Relaxed structures from a DFT study of the Al vacancy on fcc Al(111)

They can include metastable forms and reference structures, such as a clean host or a free molecule. Learned potentials proposed many of the starting structures, and made any amorphous part.

A slab (Al79), relaxed in r2SCAN with the first 32 atoms held:
79
Lattice="-5.6496 9.7854 0 -11.2992 0 0 0 0 24" pbc="T T F"
Al -9.887 0.816 6.5
Al -7.062 0.816 6.5
Al -4.237 0.816 6.5
Al -1.412 0.816 6.5
Al -11.299 3.262 6.5
Al -8.474 3.262 6.5
Al -5.65 3.262 6.5
Al -2.825 3.262 6.5
Al -12.712 5.708 6.5
Al -9.887 5.708 6.5
Al -7.062 5.708 6.5
Al -4.237 5.708 6.5
Al -14.124 8.155 6.5
Al -11.299 8.155 6.5
Al -8.474 8.155 6.5
Al -5.65 8.155 6.5
Al -8.474 0 8.806
Al -5.65 0 8.806
Al -2.825 0 8.806
Al 0 0 8.806
Al -9.887 2.446 8.806
Al -7.062 2.446 8.806
Al -4.237 2.446 8.806
Al -1.412 2.446 8.806
Al -11.299 4.893 8.806
Al -8.474 4.893 8.806
Al -5.65 4.893 8.806
Al -2.825 4.893 8.806
Al -12.712 7.339 8.806
Al -9.887 7.339 8.806
Al -7.062 7.339 8.806
Al -4.237 7.339 8.806
Al -11.297 1.632 11.114
Al -8.476 1.63 11.122
Al -5.647 1.63 11.122
Al -2.827 1.632 11.114
Al -12.712 4.085 11.133
Al -9.889 4.076 11.122
Al -7.062 4.077 11.11
Al -4.235 4.076 11.122
Al -14.128 6.521 11.117
Al -11.295 6.521 11.117
Al -8.474 6.526 11.122
Al -5.65 6.526 11.122
Al -15.529 8.966 11.134
Al -12.712 8.974 11.117
Al -9.894 8.966 11.133
Al -7.062 8.967 11.114
Al -9.889 0.814 13.434
Al -7.062 0.816 13.432
Al -4.235 0.815 13.434
Al -1.412 0.815 13.41
Al -11.301 3.26 13.434
Al -8.473 3.262 13.426
Al -5.65 3.262 13.426
Al -2.822 3.26 13.434
Al -9.886 5.707 13.432
Al -7.062 5.707 13.425
Al -4.238 5.707 13.432
Al -8.474 8.157 13.434
Al -5.65 8.157 13.434
Al -12.711 5.732 13.461
Al -14.103 8.142 13.461
Al -11.32 8.142 13.462
Al -2.81 0.009 15.749
Al -0.015 0.008 15.75
Al -1.412 2.429 15.75
Al -9.883 2.448 15.766
Al -4.24 2.448 15.765
Al -7.062 2.452 15.766
Al -14.115 4.899 15.762
Al -11.307 4.899 15.762
Al -8.469 4.89 15.766
Al -5.654 4.889 15.766
Al -15.526 7.343 15.761
Al -9.897 7.343 15.762
Al -7.062 7.335 15.766
Al -14.123 9.774 15.762
Al -11.301 9.775 15.762

A slab (Al149), relaxed in r2SCAN with the first 75 atoms held:
149
Lattice="-7.062 12.2318 0 -14.124 0 0 0 0 27" pbc="T T F"
Al -14.124 1.631 6.5
Al -11.299 1.631 6.5
Al -8.474 1.631 6.5
Al -5.65 1.631 6.5
Al -2.825 1.631 6.5
Al -15.536 4.077 6.5
Al -12.712 4.077 6.5
Al -9.887 4.077 6.5
Al -7.062 4.077 6.5
Al -4.237 4.077 6.5
Al -16.949 6.524 6.5
Al -14.124 6.524 6.5
Al -11.299 6.524 6.5
Al -8.474 6.524 6.5
Al -5.65 6.524 6.5
Al -18.361 8.97 6.5
Al -15.536 8.97 6.5
Al -12.712 8.97 6.5
Al -9.887 8.97 6.5
Al -7.062 8.97 6.5
Al -19.774 11.416 6.5
Al -16.949 11.416 6.5
Al -14.124 11.416 6.5
Al -11.299 11.416 6.5
Al -8.474 11.416 6.5
Al -12.712 0.816 8.806
Al -9.887 0.816 8.806
Al -7.062 0.816 8.806
Al -4.237 0.816 8.806
Al -1.412 0.816 8.806
Al -14.124 3.262 8.806
Al -11.299 3.262 8.806
Al -8.474 3.262 8.806
Al -5.65 3.262 8.806
Al -2.825 3.262 8.806
Al -15.536 5.708 8.806
Al -12.712 5.708 8.806
Al -9.887 5.708 8.806
Al -7.062 5.708 8.806
Al -4.237 5.708 8.806
Al -16.949 8.155 8.806
Al -14.124 8.155 8.806
Al -11.299 8.155 8.806
Al -8.474 8.155 8.806
Al -5.65 8.155 8.806
Al -18.361 10.601 8.806
Al -15.536 10.601 8.806
Al -12.712 10.601 8.806
Al -9.887 10.601 8.806
Al -7.062 10.601 8.806
Al -11.299 0 11.113
Al -8.474 0 11.113
Al -5.65 0 11.113
Al -2.825 0 11.113
Al 0 0 11.113
Al -12.712 2.446 11.113
Al -9.887 2.446 11.113
Al -7.062 2.446 11.113
Al -4.237 2.446 11.113
Al -1.412 2.446 11.113
Al -14.124 4.893 11.113
Al -11.299 4.893 11.113
Al -8.474 4.893 11.113
Al -5.65 4.893 11.113
Al -2.825 4.893 11.113
Al -15.536 7.339 11.113
Al -12.712 7.339 11.113
Al -9.887 7.339 11.113
Al -7.062 7.339 11.113
Al -4.237 7.339 11.113
Al -16.949 9.785 11.113
Al -14.124 9.785 11.113
Al -11.299 9.785 11.113
Al -8.474 9.785 11.113
Al -5.65 9.785 11.113
Al -14.124 1.63 13.428
Al -11.298 1.629 13.432
Al -8.476 1.629 13.431
Al -5.649 1.63 13.428
Al -2.825 1.631 13.416
Al -15.537 4.077 13.428
Al -12.713 4.077 13.427
Al -9.887 4.079 13.432
Al -7.061 4.077 13.427
Al -4.236 4.077 13.428
Al -16.949 6.536 13.441
Al -14.125 6.526 13.432
Al -11.298 6.523 13.432
Al -8.476 6.523 13.432
Al -5.649 6.526 13.432
Al -18.363 8.969 13.428
Al -15.535 8.969 13.428
Al -12.714 8.97 13.432
Al -9.887 8.972 13.427
Al -7.06 8.97 13.432
Al -19.763 11.41 13.441
Al -16.949 11.418 13.428
Al -14.135 11.41 13.441
Al -11.3 11.417 13.428
Al -8.474 11.417 13.428
Al -4.235 0.817 15.746
Al -1.415 0.817 15.746
Al -2.825 3.259 15.746
Al -12.708 0.81 15.765
Al -9.887 0.807 15.769
Al -7.066 0.81 15.765
Al -14.127 3.26 15.768
Al -11.298 3.262 15.755
Al -8.476 3.262 15.754
Al -5.647 3.26 15.768
Al -15.54 5.714 15.765
Al -12.711 5.709 15.755
Al -9.887 5.708 15.752
Al -7.063 5.709 15.754
Al -4.234 5.714 15.765
Al -16.949 8.179 15.801
Al -14.131 8.159 15.769
Al -11.3 8.153 15.754
Al -8.474 8.153 15.754
Al -5.643 8.159 15.769
Al -18.34 10.588 15.801
Al -15.558 10.589 15.801
Al -12.719 10.601 15.765
Al -9.887 10.604 15.768
Al -7.055 10.6 15.765
Al -5.632 0.01 18.071
Al -0.018 0.01 18.071
Al -15.531 2.45 18.075
Al -12.703 2.433 18.08
Al -7.071 2.433 18.079
Al -4.242 2.45 18.075
Al -9.887 2.452 18.08
Al -14.131 4.908 18.08
Al -11.301 4.892 18.08
Al -8.473 4.892 18.08
Al -5.643 4.907 18.08
Al -2.825 4.873 18.071
Al -12.707 7.336 18.08
Al -9.887 7.341 18.08
Al -7.068 7.336 18.08
Al -18.357 7.351 18.076
Al -15.542 7.352 18.076
Al -19.761 9.784 18.076
Al -14.137 9.784 18.076
Al -11.316 9.784 18.08
Al -8.459 9.784 18.08
Al -18.354 12.222 18.075
Al -15.545 12.221 18.076
Al -9.887 12.226 18.076
